Relaxed structures: Fm-3m NaF(100) on R-3m AgInO2(01-12)

2 cells of NaF(100) on 1 of AgInO2(01-12), with [011] along [2-1-10]; the film is strained by +2.4% and +1.9% in the plane and −0.5% along its normal. The learned potential PET-MAD placed the film on the substrate, for up to three pairs of terminations. DFT then relaxed up to 6 Å on each side of the interface, with the rest of the substrate held and the rest of the film rigid, and the same atoms of each slab alone.

The interface (9 Ag, 16 F, 9 In, 16 Na and 18 O atoms), relaxed in r2SCAN+rVV10:
68
Lattice="3.2755 0 0 0 6.5816 0 0 0 53.76" pbc="T T F"
O 3.275 2.051 6.539
Ag 0.001 0.081 7.231
In 1.637 3.17 7.178
O 0 4.594 7.64
O 1.638 2.88 9.309
In 0 4.196 9.812
Ag 1.64 0.893 9.896
O 1.638 5.473 10.428
O 0 3.678 11.941
Ag 0 1.691 12.537
In 1.638 4.982 12.537
O 0 6.286 13.133
O 1.638 4.493 14.658
Ag 1.638 2.506 15.254
In 0 5.797 15.254
O 1.638 0.519 15.85
O 0 5.309 17.375
In 1.638 0.031 17.971
Ag 0 3.321 17.971
O 0 1.334 18.567
O 1.638 6.123 20.092
In 0 0.846 20.688
Ag 1.638 4.136 20.688
O 1.638 2.15 21.284
O 0 0.357 22.809
In 1.638 1.661 23.405
Ag 0 4.952 23.405
O 0 2.964 24.001
O 1.637 1.171 25.529
Ag 1.637 5.738 26.02
In 0 2.47 26.122
O 1.637 3.759 26.635
O 3.275 2.082 28.329
Ag 3.275 0.017 28.491
In 1.637 3.461 28.79
O 3.275 4.678 29.199
F 1.637 3.072 31.11
Na 3.275 1.444 31.245
Na 3.274 4.935 31.369
F 1.637 6.499 31.46
F 3.274 1.549 33.59
Na 1.637 3.148 33.555
F 3.274 4.778 33.607
Na 1.637 6.474 33.637
Na 3.274 1.528 35.867
F 1.637 3.16 35.867
Na 3.274 4.797 35.869
F 1.637 6.455 35.883
F 3.275 1.516 38.145
Na 1.637 3.161 38.145
F 3.275 4.807 38.145
Na 1.637 6.452 38.145
Na 3.275 1.516 40.406
F 1.637 3.161 40.406
Na 3.275 4.807 40.406
F 1.637 6.452 40.406
F 3.275 1.516 42.667
Na 1.637 3.161 42.667
F 3.275 4.807 42.667
Na 1.637 6.452 42.667
Na 0.005 1.519 44.945
F 1.644 3.164 44.941
Na 0.005 4.81 44.945
F 1.644 6.455 44.941
F 0.001 1.514 47.237
Na 1.637 3.159 47.205
F 0.001 4.805 47.237
Na 1.637 6.449 47.205

The strained slab of Fm-3m NaF(100) alone (16 F and 16 Na atoms), relaxed in r2SCAN+rVV10:
32
Lattice="3.2755 0 0 0 6.5816 0 0 0 30.24" pbc="T T F"
Na 3.274 1.508 7.182
F 1.637 3.154 7.166
Na 3.274 4.8 7.183
F 1.637 6.445 7.165
F 3.274 1.506 9.45
Na 1.636 3.15 9.445
Na 1.635 6.442 9.448
F 3.274 4.798 9.45
Na 3.275 1.506 11.724
F 1.637 3.152 11.723
Na 3.274 4.797 11.724
F 1.637 6.443 11.725
F 3.275 1.506 13.998
Na 1.637 3.151 13.998
F 3.275 4.797 13.998
Na 1.637 6.442 13.998
Na 3.275 1.506 16.259
F 1.637 3.151 16.259
Na 3.275 4.797 16.259
F 1.637 6.442 16.259
F 3.275 1.506 18.52
Na 1.637 3.151 18.52
F 3.275 4.797 18.52
Na 1.637 6.442 18.52
Na 0.005 1.509 20.798
F 1.644 3.155 20.794
Na 0.005 4.8 20.798
F 1.644 6.445 20.794
F 0.001 1.504 23.09
Na 1.637 3.149 23.058
F 0.001 4.795 23.09
Na 1.637 6.44 23.058
